Relaxed structures from a DFT study of these cases:
- an O vacancy with added H near the interface of amorphous Al2O3 on bixbyite In2O3(001)
- an O vacancy near the interface of amorphous Al2O3 on bixbyite In2O3(001)

They can include metastable forms and reference structures, such as a clean host or a free molecule. Learned potentials proposed many of the starting structures, and made any amorphous part.

A periodic cell (Al44HIn48O137, net moment 1 μB), relaxed in r2SCAN:
230
Lattice="10.1571 0 0 0 10.1571 0 0 0 26.5713" pbc="T T T"
O 8.838 6.396 0.016
O 6.515 4.173 0.058
O 3.839 9.631 0.269
In 2.712 7.955 1.03
In 7.824 2.734 1.117
In 0.058 4.943 1.118
In 0.169 9.917 1.077
In 5.28 0.635 1.227
In 2.677 2.787 1.181
In 7.617 7.822 1.18
In 5.381 5.514 1.314
O 1.246 6.473 2.033
O 9.282 1.308 2.068
O 4.149 4.089 2.138
O 6.283 9.155 2.122
O 4.022 6.869 2.332
O 1.696 9.262 2.398
O 3.631 1.384 2.498
O 8.701 4.162 2.477
O 6.82 6.398 2.54
O 9.077 8.721 2.468
O 6.475 1.805 2.591
O 1.331 3.7 2.577
In 7.793 0.171 3.339
In 2.656 5.289 3.302
In 0.466 7.775 3.634
In 4.883 2.725 3.74
In 9.966 2.71 3.677
In 5.514 7.808 3.699
In 2.656 0.198 4.003
In 7.774 5.243 4.082
O 1.335 1.743 4.803
O 6.419 3.694 4.823
O 1.7 6.377 4.841
O 9.094 6.827 4.788
O 3.973 8.755 4.757
O 8.732 1.295 4.859
O 3.633 4.162 4.871
O 6.775 9.219 4.857
O 6.298 6.455 5.24
O 1.23 9.128 5.185
O 4.091 1.364 5.251
O 9.192 4.04 5.252
In 0.133 0.498 6.209
In 2.667 2.715 6.216
In 7.754 2.7 6.23
In 5.2 4.909 6.238
In 0.142 5.588 6.212
In 2.645 7.789 6.207
In 7.741 7.786 6.207
In 5.201 9.982 6.213
O 6.315 1.362 7.187
O 1.243 4.042 7.205
O 4.067 6.437 7.194
O 9.171 9.114 7.173
O 8.705 6.343 7.546
O 3.627 9.203 7.54
O 1.703 1.272 7.561
O 9.09 1.719 7.637
O 6.766 4.115 7.566
O 1.323 6.805 7.632
O 6.391 8.741 7.624
O 4.001 3.657 7.66
In 7.735 0.151 8.384
In 2.657 5.224 8.423
In 0.485 2.681 8.747
In 4.849 7.77 8.733
In 9.917 7.755 8.737
In 5.537 2.687 8.767
In 2.653 0.141 9.089
In 7.748 5.219 9.084
O 6.383 6.785 9.849
O 6.762 1.235 9.95
O 4.003 1.708 9.947
O 9.097 3.637 9.864
O 1.298 8.721 9.858
O 8.669 9.176 9.936
O 1.713 4.099 10.005
O 3.628 6.314 9.981
O 1.231 1.334 10.349
O 6.335 4.021 10.337
O 9.165 6.411 10.341
O 4.054 9.095 10.314
In 7.773 2.654 11.241
In 2.635 7.73 11.247
In 0.069 9.956 11.236
In 5.195 0.452 11.288
In 2.664 2.641 11.34
In 0.118 4.849 11.279
In 5.233 5.58 11.294
In 7.679 7.748 11.262
O 4.151 4.026 12.309
O 6.227 9.063 12.298
O 9.161 1.3 12.367
O 1.182 6.356 12.402
O 8.73 4.064 12.642
O 9.028 8.716 12.647
O 1.583 9.076 12.588
O 6.479 1.722 12.674
O 6.767 6.338 12.67
O 3.976 6.852 12.737
O 3.654 1.227 12.844
O 1.357 3.584 12.783
In 7.675 0.04 13.437
In 2.7 5.208 13.396
In 5.007 2.684 13.777
In 9.926 2.66 13.841
In 0.286 7.69 13.778
In 5.483 7.707 13.971
In 7.879 5.269 14.132
In 2.596 9.998 14.077
O 3.448 3.651 14.944
O 1.234 1.369 14.97
O 8.847 6.93 14.965
O 6.921 8.96 14.993
O 6.761 3.568 15.105
O 4.101 9.065 15.177
O 8.763 1.083 15.251
O 5.744 1.29 15.326
O 5.906 6.067 15.32
O 2.408 6.205 15.272
O 9.434 4.097 15.366
O 1.173 8.814 15.439
Al 2.349 2.497 15.747
Al 7.301 1.978 15.766
Al 7.985 8.068 16.022
Al 0.082 0.132 16.16
Al 4.786 0.148 16.201
Al 6.152 4.717 16.34
Al 3.168 4.961 16.365
O 1.692 3.892 16.645
Al 1.828 7.295 16.621
O 3.335 1.289 16.731
Al 0.076 4.687 16.798
O 9.222 8.969 16.942
O 4.683 4.117 17.151
O 0.265 6.438 17.198
O 7.307 2.094 17.521
O 7.562 4.854 17.457
O 7.115 7.569 17.482
O 0.654 0.924 17.647
O 2.975 6.166 17.664
O 5.613 9.909 17.689
O 1.594 8.436 18.049
Al 2.259 1.172 18.18
Al 9.996 7.93 18.294
O 9.799 3.846 18.423
Al 8.042 3.39 18.544
Al 7.617 6.253 18.54
Al 4.253 3.292 18.644
Al 6.603 0.896 18.689
Al 5.934 8.323 18.684
O 2.525 2.807 18.832
H 10.002 10.099 19.038
O 4.239 7.934 19.055
O 5.219 1.955 19.415
Al 3.324 6.224 19.437
Al 2.716 8.726 19.378
O 2.996 0.293 19.517
Al 1.101 3.728 19.477
O 9.032 6.798 19.518
O 6.354 6.741 19.621
O 9.716 9.305 19.555
O 6.906 9.578 19.691
O 6.961 4.107 19.761
O 4.316 4.628 19.752
O 7.984 1.836 19.854
O 1.831 5.194 20.046
O 2.246 7.494 20.499
Al 5.98 5.438 20.743
Al 8.348 9.52 20.713
Al 4.196 1.007 20.774
Al 6.565 2.729 20.928
O 0.493 2.86 20.947
Al 9.091 2.11 21.268
Al 8.687 6.61 21.34
O 4.363 6.242 21.376
O 3.281 2.414 21.513
Al 3.845 4.215 21.532
O 5.776 1.256 21.704
Al 1.712 6.171 21.67
O 7.998 8.211 21.84
O 3.821 9.561 21.775
O 9.166 0.46 21.878
O 5.553 3.957 21.861
O 7.369 5.643 21.87
O 7.916 3.003 22.132
O 10.136 5.928 22.132
Al 3.979 7.761 22.228
Al 1.675 2.817 22.378
O 2.382 4.569 22.442
O 1.456 1.018 22.815
O 2.458 7.285 22.973
Al 2.97 0.169 23.117
Al 7.066 4.264 23.181
Al 10.148 0.12 23.365
Al 6.997 8.263 23.391
Al 5.824 1.236 23.48
O 5.257 7.778 23.506
Al 10.1 4.997 23.723
O 0.687 3.336 23.846
O 0.126 8.627 23.915
O 6.939 10.018 23.946
O 4.153 1.078 24.027
O 6.25 2.788 24.16
O 6.173 5.41 24.221
O 8.495 4.715 24.266
O 8.003 7.363 24.472
O 2.562 9.482 24.543
Al 1.778 7.894 24.573
O 9.423 1.089 24.682
O 0.935 6.083 24.708
Al 4.921 6.475 24.892
O 4.073 4.71 25.176
Al 7.926 0.373 25.378
Al 0.327 2.427 25.395
Al 2.446 5.333 25.398
Al 7.505 5.791 25.391
Al 9.485 7.814 25.429
Al 5.29 3.412 25.52
O 3.215 6.98 25.554
Al 3.256 0.646 25.658
O 1.642 1.434 26.177
O 6.051 6.815 26.302
O 0.928 8.238 26.289
O 8.615 9.184 26.296
O 4.268 2.143 26.359
O 6.922 1.215 26.474
O 9.472 3.274 26.505
O 1.76 4.266 26.534

A periodic cell (Al44HIn48O137, charge +3), relaxed in r2SCAN:
230
Lattice="10.1571 0 0 0 10.1571 0 0 0 26.5713" pbc="T T T"
O 8.777 6.285 0.039
O 6.457 4.077 0.08
O 1.748 4.257 0.059
O 3.793 9.541 0.28
In 2.658 7.873 0.997
In 7.793 2.652 1.102
In 0.014 4.868 1.128
In 0.128 9.814 1.052
In 5.238 0.567 1.216
In 2.651 2.717 1.176
In 7.565 7.735 1.173
In 5.319 5.445 1.295
O 9.272 1.217 2.064
O 1.197 6.406 2.062
O 6.251 9.085 2.127
O 4.115 4.029 2.162
O 3.97 6.811 2.329
O 1.659 9.199 2.394
O 3.607 1.325 2.511
O 8.668 4.077 2.487
O 6.762 6.32 2.543
O 9.037 8.638 2.474
O 6.448 1.731 2.6
O 1.311 3.62 2.607
In 7.775 0.106 3.323
In 2.617 5.224 3.303
In 0.45 7.729 3.635
In 9.942 2.643 3.675
In 4.869 2.674 3.738
In 5.49 7.752 3.69
In 2.634 0.147 3.998
In 7.76 5.194 4.078
O 1.323 1.697 4.821
O 6.406 3.65 4.826
O 9.083 6.778 4.797
O 3.967 8.713 4.759
O 8.714 1.243 4.853
O 3.627 4.125 4.88
O 1.696 6.34 4.854
O 6.762 9.171 4.858
O 6.294 6.417 5.244
O 1.222 9.087 5.19
O 4.078 1.319 5.255
O 9.188 4.001 5.257
In 0.133 0.469 6.211
In 2.67 2.685 6.218
In 7.754 2.665 6.225
In 5.199 4.875 6.238
In 0.139 5.555 6.219
In 2.647 7.758 6.212
In 7.738 7.753 6.208
In 5.205 9.951 6.21
O 6.321 1.335 7.189
O 1.259 4.025 7.21
O 4.083 6.418 7.206
O 9.172 9.089 7.178
O 3.632 9.178 7.549
O 1.712 1.25 7.573
O 9.103 1.696 7.634
O 6.787 4.101 7.567
O 8.718 6.333 7.56
O 1.327 6.787 7.643
O 6.4 8.72 7.63
O 4.015 3.636 7.666
In 7.748 0.129 8.391
In 2.681 5.22 8.424
In 0.502 2.662 8.745
In 4.862 7.766 8.75
In 9.934 7.753 8.748
In 5.577 2.688 8.77
In 2.683 0.146 9.098
In 7.772 5.209 9.094
O 6.809 1.25 9.943
O 4.036 1.719 9.94
O 9.139 3.634 9.861
O 6.413 6.799 9.874
O 1.321 8.726 9.874
O 1.738 4.097 9.994
O 3.642 6.338 9.995
O 8.704 9.175 9.954
O 6.388 4.029 10.344
O 4.09 9.128 10.329
O 1.267 1.338 10.365
O 9.193 6.401 10.351
In 5.232 0.508 11.296
In 2.702 2.667 11.331
In 7.839 2.65 11.255
In 0.187 4.858 11.271
In 5.269 5.59 11.294
In 7.726 7.742 11.292
In 2.664 7.781 11.267
In 0.115 9.948 11.273
O 4.148 4.047 12.228
O 6.279 9.109 12.271
O 9.244 1.309 12.402
O 1.236 6.39 12.376
O 6.493 1.767 12.646
O 8.867 4.033 12.617
O 1.655 9.129 12.639
O 6.781 6.329 12.706
O 4.01 6.926 12.735
O 9.082 8.698 12.67
O 3.668 1.305 12.846
O 1.467 3.635 12.818
In 2.769 5.292 13.436
In 7.718 0.068 13.451
In 4.984 2.774 13.778
In 0.352 7.672 13.824
In 10.121 2.659 13.904
In 5.447 7.864 13.91
In 7.989 5.206 14.069
In 2.575 0.001 14.158
O 4.127 4.522 14.903
O 6.993 8.913 14.942
O 6.727 3.692 14.953
O 8.901 6.845 14.978
O 8.755 1.116 15.161
O 1.3 1.397 15.153
O 5.816 1.371 15.227
O 4.134 9.265 15.179
O 2.076 6.276 15.29
O 9.396 4.031 15.377
O 1.063 8.877 15.415
O 6.159 6.425 15.515
Al 7.344 2.126 15.67
Al 7.536 7.563 15.871
Al 10.152 0.175 16.024
Al 5.869 4.769 16.137
Al 4.849 0.336 16.258
Al 3.106 4.994 16.33
O 1.698 3.889 16.527
Al 1.684 7.394 16.691
Al 0.085 4.736 16.751
Al 1.952 2.108 16.912
O 3.663 1.52 16.991
O 4.596 4.165 17.236
O 7.341 4.853 17.308
O 0.181 6.487 17.32
O 9.479 9.159 17.266
O 7.363 2.155 17.41
O 0.611 1.082 17.493
O 5.969 9.897 17.496
O 2.968 6.258 17.619
O 7.475 7.546 17.679
O 1.924 8.654 17.97
O 9.738 3.877 18.326
Al 9.257 7.633 18.297
Al 7.969 3.493 18.426
Al 4.106 2.971 18.468
Al 0.581 9.784 18.499
Al 6.79 0.94 18.603
O 2.299 2.746 18.719
Al 7.171 5.981 18.666
Al 6.015 8.582 18.799
Al 3.114 5.892 19.334
O 5.333 1.914 19.416
Al 2.887 8.912 19.431
Al 0.966 3.678 19.456
O 5.816 6.832 19.482
O 4.528 9.485 19.477
O 8.637 6.451 19.615
O 7.196 9.647 19.637
H 2.068 1.108 19.666
O 7.979 2 19.745
O 6.88 4.325 19.663
O 4.071 4.386 19.735
O 9.8 8.772 19.682
O 1.811 0.173 19.805
O 1.556 5.269 20.012
O 2.98 7.406 20.281
Al 4.484 0.689 20.773
Al 6.544 2.66 20.833
Al 5.797 5.392 20.829
Al 8.5 9.296 20.758
O 0.452 2.763 20.916
Al 9.041 2.047 21.216
Al 8.573 6.422 21.406
O 3.303 2.099 21.46
Al 3.825 3.936 21.51
O 5.93 1.101 21.719
O 4.296 5.866 21.669
O 9.157 0.39 21.825
O 5.537 3.751 21.804
Al 1.601 5.862 21.756
O 3.759 9.441 21.812
O 7.166 5.612 21.944
O 7.947 8.074 21.876
O 7.902 2.994 22.059
Al 3.856 7.567 22.057
O 10.02 5.702 22.172
Al 1.619 2.608 22.336
O 2.305 4.291 22.332
O 2.266 7.182 22.798
O 1.385 0.9 22.856
Al 2.941 0.109 23.091
Al 6.984 4.131 23.176
Al 10.08 0.011 23.358
O 5.156 7.642 23.438
Al 6.899 8.123 23.39
Al 5.808 1.108 23.488
Al 10.004 4.815 23.777
O 0.65 3.196 23.87
O 0.043 8.515 23.916
O 4.129 0.979 24.042
O 6.877 9.871 23.987
O 6.23 2.66 24.166
O 8.399 4.575 24.299
O 6.082 5.23 24.275
O 7.914 7.235 24.496
Al 1.709 7.802 24.497
O 2.505 9.385 24.512
O 9.355 0.958 24.696
O 0.869 5.958 24.685
Al 4.843 6.375 24.82
O 3.97 4.595 25.146
Al 7.861 0.241 25.39
Al 0.26 2.278 25.392
Al 2.375 5.246 25.403
Al 7.422 5.665 25.41
Al 9.418 7.693 25.42
Al 5.241 3.35 25.48
O 3.138 6.896 25.477
Al 3.208 0.533 25.644
O 1.577 1.314 26.229
O 5.962 6.721 26.29
O 0.875 8.144 26.288
O 8.573 9.069 26.317
O 4.222 2.062 26.364
O 6.902 1.105 26.51
O 9.463 3.18 26.517

A periodic cell (Al44HIn48O137, charge +3), relaxed in r2SCAN:
230
Lattice="10.1571 0 0 0 10.1571 0 0 0 26.5713" pbc="T T T"
O 6.503 4.124 0.072
O 1.782 4.35 0.061
O 8.813 6.294 0.069
O 3.802 9.596 0.216
In 2.703 7.926 0.996
In 7.813 2.678 1.103
In 2.684 2.764 1.135
In 0.04 4.896 1.144
In 0.15 9.836 1.063
In 5.252 0.606 1.176
In 7.59 7.763 1.165
In 5.356 5.468 1.318
O 9.296 1.241 2.063
O 1.216 6.449 2.066
O 6.259 9.115 2.11
O 4.138 4.061 2.166
O 3.994 6.843 2.327
O 1.685 9.227 2.398
O 3.623 1.352 2.49
O 8.686 4.094 2.499
O 9.054 8.665 2.485
O 6.46 1.757 2.587
O 1.335 3.641 2.596
O 6.794 6.355 2.554
In 7.779 0.13 3.313
In 2.633 5.25 3.296
In 0.463 7.749 3.639
In 4.877 2.688 3.728
In 9.963 2.663 3.67
In 5.508 7.78 3.686
In 2.652 0.172 3.989
In 7.772 5.208 4.084
O 8.725 1.258 4.847
O 1.332 1.71 4.82
O 6.412 3.661 4.825
O 9.096 6.791 4.803
O 3.978 8.727 4.761
O 3.633 4.136 4.879
O 1.707 6.35 4.857
O 6.774 9.188 4.856
O 6.298 6.429 5.246
O 1.237 9.102 5.19
O 4.088 1.333 5.251
O 9.196 4.01 5.263
In 0.136 0.475 6.205
In 2.675 2.693 6.215
In 7.758 2.67 6.22
In 5.202 4.882 6.235
In 0.146 5.563 6.219
In 2.653 7.766 6.21
In 7.742 7.76 6.206
In 5.208 9.957 6.208
O 6.324 1.337 7.186
O 1.26 4.028 7.215
O 4.082 6.42 7.21
O 9.177 9.092 7.179
O 1.714 1.253 7.574
O 9.103 1.696 7.632
O 6.784 4.098 7.567
O 8.716 6.332 7.563
O 1.33 6.792 7.646
O 6.4 8.721 7.631
O 3.635 9.181 7.553
O 4.015 3.639 7.668
In 7.75 0.127 8.387
In 2.677 5.217 8.425
In 0.5 2.659 8.743
In 9.928 7.746 8.748
In 4.86 7.764 8.749
In 5.57 2.681 8.765
In 2.673 0.138 9.099
In 7.767 5.201 9.092
O 6.8 1.237 9.94
O 4.028 1.712 9.945
O 9.13 3.622 9.861
O 6.401 6.784 9.874
O 1.312 8.715 9.882
O 1.732 4.088 10.001
O 3.634 6.327 9.999
O 8.695 9.163 9.957
O 6.376 4.015 10.345
O 4.075 9.114 10.334
O 1.256 1.325 10.368
O 9.184 6.389 10.354
In 5.223 0.492 11.29
In 7.828 2.632 11.251
In 2.687 2.651 11.336
In 0.173 4.841 11.274
In 5.25 5.568 11.29
In 7.714 7.723 11.289
In 2.648 7.763 11.271
In 0.104 9.93 11.277
O 4.132 4.031 12.253
O 6.263 9.087 12.267
O 9.228 1.286 12.401
O 1.222 6.366 12.379
O 6.481 1.745 12.643
O 8.853 4.01 12.615
O 6.755 6.308 12.704
O 3.983 6.898 12.742
O 9.066 8.673 12.675
O 1.634 9.101 12.656
O 1.455 3.61 12.834
O 3.645 1.279 12.851
In 7.7 0.039 13.448
In 2.75 5.27 13.455
In 4.961 2.737 13.775
In 0.331 7.638 13.829
In 10.106 2.625 13.906
In 5.424 7.838 13.9
In 7.945 5.165 14.062
In 2.556 10.132 14.17
O 6.671 3.665 14.944
O 6.966 8.878 14.935
O 4.11 4.503 14.952
O 8.865 6.801 14.967
O 8.729 1.079 15.154
O 1.261 1.344 15.165
O 5.797 1.331 15.215
O 4.114 9.22 15.175
O 2.012 6.229 15.299
O 9.323 3.965 15.377
O 1.038 8.824 15.445
O 6.119 6.39 15.523
Al 7.324 2.106 15.639
Al 7.502 7.521 15.851
Al 10.124 0.138 16.03
Al 5.786 4.727 16.136
Al 4.827 0.297 16.245
Al 3.045 4.944 16.351
O 1.64 3.838 16.501
Al 0.027 4.678 16.739
Al 1.602 7.357 16.699
O 3.631 1.446 16.979
Al 1.934 2.059 16.95
O 9.39 9.128 17.242
O 4.542 4.117 17.302
O 7.294 4.797 17.296
O 0.094 6.439 17.303
O 7.316 2.111 17.381
O 0.58 1.029 17.516
O 5.974 9.845 17.475
O 2.921 6.237 17.616
O 7.385 7.51 17.68
O 1.757 8.567 18.056
O 9.678 3.792 18.29
Al 9.181 7.599 18.28
Al 7.928 3.426 18.401
Al 0.47 9.761 18.546
Al 6.757 0.902 18.552
Al 4.058 2.917 18.555
O 2.276 2.752 18.692
Al 7.133 5.881 18.671
Al 5.948 8.406 18.652
Al 2.989 5.764 19.304
O 4.409 9.126 19.311
O 5.289 1.751 19.43
Al 0.906 3.604 19.428
O 5.766 6.706 19.449
Al 2.731 8.737 19.526
O 6.826 4.207 19.649
O 8.585 6.412 19.591
O 7.94 1.876 19.722
O 9.512 8.831 19.652
O 6.807 9.618 19.811
O 4.013 4.356 19.858
O 1.417 5.205 19.908
O 1.677 10.125 19.93
O 2.697 7.215 20.381
Al 5.032 0.131 20.579
H 1.475 0.374 20.788
Al 6.487 2.639 20.843
Al 5.736 5.353 20.834
Al 8.298 9.332 20.81
O 0.385 2.766 20.911
Al 8.998 2.015 21.203
Al 8.527 6.446 21.385
Al 1.596 6.087 21.609
O 5.983 1.067 21.748
Al 3.768 4.002 21.716
O 3.883 9.445 21.749
O 9.07 0.371 21.843
O 5.504 3.743 21.831
O 4.356 5.939 21.783
O 7.159 5.568 21.896
O 7.833 8.062 21.891
O 3.199 2.261 21.957
O 7.875 2.987 22.02
O 10.023 5.882 22.14
O 2.171 4.515 22.294
Al 3.908 7.6 22.261
Al 1.519 2.762 22.376
O 1.3 0.929 22.652
Al 3.053 0.48 22.886
O 2.279 7.281 22.86
Al 7.017 4.152 23.162
Al 10.103 0.037 23.349
Al 5.914 1.137 23.522
Al 6.937 8.144 23.481
O 5.198 7.696 23.564
Al 10.048 4.946 23.726
O 0.658 3.29 23.895
O 0.043 8.556 23.918
O 6.969 9.891 24.012
O 4.276 0.976 24.069
O 6.308 2.701 24.176
O 8.447 4.616 24.248
O 6.107 5.228 24.304
O 2.49 9.61 24.319
O 7.964 7.221 24.524
Al 1.762 8.003 24.477
O 9.412 1.003 24.701
O 0.804 6.078 24.748
Al 4.87 6.394 24.873
O 3.957 4.677 25.115
Al 7.947 0.25 25.417
Al 0.283 2.343 25.398
Al 5.275 3.438 25.439
Al 2.356 5.364 25.394
Al 7.471 5.65 25.43
Al 9.511 7.649 25.415
O 3.158 6.995 25.472
Al 3.244 0.589 25.562
O 1.636 1.411 26.192
O 4.274 2.144 26.342
O 5.993 6.743 26.316
O 0.957 8.259 26.269
O 8.639 9.056 26.318
O 6.963 1.108 26.519
O 9.481 3.223 26.53

A periodic cell (Al44HIn48O137, charge +3), relaxed in r2SCAN:
230
Lattice="10.1571 0 0 0 10.1571 0 0 0 26.5713" pbc="T T T"
O 6.494 4.127 0.074
O 1.772 4.351 0.066
O 8.807 6.303 0.073
O 3.793 9.604 0.21
In 2.699 7.933 0.995
In 7.805 2.682 1.105
In 2.674 2.761 1.13
In 0.031 4.9 1.146
In 0.147 9.849 1.06
In 5.237 0.608 1.18
In 7.586 7.769 1.171
In 5.349 5.47 1.32
O 9.288 1.246 2.066
O 1.209 6.45 2.067
O 6.249 9.118 2.113
O 4.13 4.062 2.165
O 3.988 6.846 2.328
O 1.68 9.232 2.401
O 3.613 1.356 2.493
O 8.678 4.097 2.503
O 9.049 8.673 2.486
O 6.452 1.759 2.592
O 1.329 3.641 2.597
O 6.787 6.357 2.556
In 7.772 0.134 3.313
In 2.626 5.25 3.293
In 0.458 7.753 3.637
In 4.87 2.692 3.728
In 9.957 2.664 3.67
In 5.503 7.781 3.686
In 2.647 0.173 3.991
In 7.767 5.21 4.085
O 8.72 1.258 4.849
O 1.327 1.712 4.822
O 6.407 3.663 4.828
O 9.093 6.793 4.803
O 3.974 8.729 4.763
O 3.627 4.138 4.88
O 1.703 6.351 4.857
O 6.77 9.189 4.857
O 6.294 6.431 5.248
O 1.233 9.102 5.192
O 4.084 1.334 5.252
O 9.192 4.011 5.265
In 0.132 0.476 6.204
In 2.672 2.695 6.214
In 7.755 2.671 6.219
In 5.199 4.883 6.234
In 0.144 5.564 6.217
In 2.65 7.766 6.208
In 7.74 7.761 6.205
In 5.205 9.958 6.207
O 6.322 1.337 7.188
O 1.257 4.029 7.216
O 4.08 6.42 7.211
O 9.175 9.092 7.179
O 1.713 1.252 7.574
O 9.101 1.696 7.633
O 6.782 4.098 7.569
O 8.715 6.333 7.563
O 1.329 6.791 7.646
O 6.399 8.722 7.632
O 3.635 9.18 7.553
O 4.013 3.638 7.669
In 7.749 0.127 8.386
In 2.676 5.217 8.424
In 0.5 2.658 8.741
In 9.928 7.746 8.745
In 4.86 7.762 8.747
In 5.57 2.681 8.764
In 2.673 0.137 9.097
In 7.768 5.2 9.09
O 6.801 1.236 9.941
O 4.03 1.709 9.945
O 9.132 3.622 9.862
O 6.402 6.782 9.874
O 1.313 8.713 9.881
O 1.734 4.087 10.002
O 3.636 6.324 10
O 8.694 9.162 9.956
O 6.379 4.013 10.346
O 4.076 9.112 10.334
O 1.258 1.324 10.368
O 9.186 6.388 10.354
In 5.225 0.488 11.288
In 2.691 2.65 11.334
In 7.83 2.631 11.25
In 0.176 4.84 11.272
In 5.253 5.566 11.29
In 7.715 7.721 11.286
In 2.652 7.76 11.268
In 0.106 9.929 11.272
O 4.137 4.027 12.252
O 6.264 9.083 12.266
O 9.231 1.283 12.399
O 1.227 6.362 12.38
O 6.485 1.742 12.645
O 8.858 4.007 12.616
O 6.761 6.303 12.707
O 3.986 6.896 12.745
O 9.067 8.673 12.67
O 1.637 9.1 12.651
O 1.461 3.606 12.834
O 3.652 1.275 12.851
In 7.702 0.036 13.442
In 2.755 5.265 13.456
In 4.968 2.736 13.775
In 0.331 7.638 13.819
In 10.111 2.62 13.9
In 5.434 7.828 13.9
In 7.959 5.163 14.067
In 2.566 10.124 14.164
O 6.691 3.657 14.948
O 4.12 4.495 14.949
O 6.972 8.875 14.936
O 8.875 6.803 14.965
O 8.735 1.075 15.148
O 1.276 1.341 15.162
O 5.798 1.329 15.22
O 4.12 9.213 15.179
O 2.02 6.202 15.307
O 9.36 3.971 15.375
O 1.043 8.816 15.435
O 6.135 6.382 15.527
Al 7.328 2.094 15.643
Al 7.515 7.521 15.853
Al 10.126 0.128 16.017
Al 5.806 4.718 16.139
Al 4.837 0.287 16.248
Al 3.067 4.938 16.358
O 1.668 3.826 16.561
Al 1.612 7.34 16.695
Al 0.046 4.669 16.754
Al 1.938 2.038 16.94
O 3.638 1.435 16.99
O 9.394 9.122 17.236
O 4.556 4.094 17.292
O 7.312 4.787 17.299
O 0.105 6.429 17.307
O 7.335 2.102 17.385
O 0.571 1.029 17.499
O 5.989 9.84 17.477
O 2.946 6.236 17.618
O 7.405 7.506 17.679
O 1.753 8.555 18.037
O 9.692 3.783 18.302
Al 9.2 7.595 18.284
Al 7.941 3.416 18.41
Al 4.066 2.896 18.542
Al 0.477 9.761 18.525
Al 6.772 0.897 18.559
O 2.275 2.651 18.749
Al 7.151 5.877 18.669
Al 5.965 8.402 18.653
Al 3.006 5.789 19.317
O 4.423 9.126 19.311
O 5.3 1.743 19.425
Al 0.917 3.592 19.443
O 5.778 6.702 19.429
Al 2.735 8.761 19.498
O 8.597 6.415 19.597
O 7.95 1.877 19.73
O 6.836 4.208 19.652
O 9.552 8.831 19.654
O 4.008 4.336 19.82
O 6.83 9.612 19.815
O 1.706 0.041 19.883
H 2.035 0.957 19.875
O 1.446 5.184 19.911
O 2.632 7.25 20.358
Al 5.052 0.122 20.588
Al 6.493 2.646 20.846
Al 5.745 5.365 20.831
Al 8.332 9.331 20.815
O 0.385 2.775 20.93
Al 9.005 2.015 21.22
Al 8.536 6.445 21.392
Al 3.754 3.948 21.643
Al 1.614 6.081 21.612
O 5.988 1.077 21.749
O 4.341 5.986 21.695
O 3.896 9.444 21.749
O 3.16 2.222 21.838
O 5.489 3.753 21.821
O 9.08 0.374 21.858
O 7.161 5.571 21.9
O 7.845 8.065 21.894
O 7.872 2.994 22.025
O 10.036 5.88 22.143
O 2.207 4.503 22.296
Al 3.912 7.616 22.273
Al 1.515 2.772 22.403
O 1.292 1.017 22.84
Al 3.015 0.472 22.861
O 2.289 7.26 22.867
Al 7.015 4.157 23.173
Al 10.088 0.062 23.375
Al 5.883 1.146 23.522
Al 6.934 8.148 23.481
O 5.199 7.685 23.567
Al 10.036 4.974 23.743
O 0.659 3.346 23.919
O 0.047 8.576 23.929
O 4.226 1.04 24.034
O 6.933 9.894 24.02
O 6.299 2.706 24.177
O 8.438 4.628 24.257
O 6.1 5.238 24.303
O 2.546 9.558 24.303
O 7.966 7.231 24.524
Al 1.76 7.99 24.477
O 9.369 1.024 24.714
O 0.801 6.106 24.759
Al 4.864 6.395 24.885
O 3.957 4.68 25.134
Al 7.918 0.257 25.423
Al 0.271 2.353 25.39
Al 5.265 3.434 25.446
Al 2.351 5.362 25.399
Al 7.462 5.663 25.434
Al 9.508 7.667 25.422
Al 3.231 0.585 25.541
O 3.154 6.99 25.489
O 1.621 1.404 26.18
O 4.264 2.141 26.342
O 5.992 6.748 26.319
O 0.951 8.275 26.279
O 8.625 9.066 26.321
O 6.94 1.116 26.527
O 9.475 3.227 26.536
